Relaxed structures from a DFT study of perovskite SrZrO3; (111) film at +2% biaxial strain

They can include metastable forms, forms that only their symmetry keeps from distorting, and reference structures, such as a clean host or a free molecule. Many lattices were held, and may come from another functional. Learned potentials proposed many of the starting structures, and made any amorphous part.

A crystal, started in the perovskite structure (SrZrO3), relaxed in PBEsol while clamped as a (111) film:
{"group": "P2_1/c", "cell": {"a": 5.751, "b": 5.899, "c": 9.902, "beta": 123.56}, "sites": [["O", "4e", 0.1768, 0.0208, 0.7511], ["O", "4e", 0.2537, 0.7155, 0.5403], ["O", "4e", 0.3256, 0.2134, 0.5392], ["Sr", "4e", 0.2613, 0.035, 0.2524], ["Zr", "2b", 0.5, 0, 0], ["Zr", "2c", 0, 0, 0.5]]}

A crystal, started in the perovskite structure (SrZrO3), relaxed in r2SCAN+rVV10 while clamped as a (111) film:
{"group": "P2_1/c", "cell": {"a": 5.769, "b": 5.914, "c": 9.933, "beta": 123.6}, "sites": [["O", "4e", 0.179, 0.0193, 0.7511], ["O", "4e", 0.2524, 0.7156, 0.5388], ["O", "4e", 0.3242, 0.2137, 0.538], ["Sr", "4e", 0.2603, 0.033, 0.2522], ["Zr", "2b", 0.5, 0, 0], ["Zr", "2c", 0, 0, 0.5]]}

A crystal, started in the perovskite structure (SrZrO3), relaxed in LDA while clamped as a (111) film:
{"group": "P2_1/c", "cell": {"a": 5.699, "b": 5.85, "c": 9.811, "beta": 123.52}, "sites": [["O", "4e", 0.1742, 0.0224, 0.7513], ["O", "4e", 0.2538, 0.7141, 0.542], ["O", "4e", 0.3287, 0.2118, 0.5408], ["Sr", "4e", 0.2621, 0.0372, 0.2526], ["Zr", "2b", 0.5, 0, 0], ["Zr", "2c", 0, 0, 0.5]]}
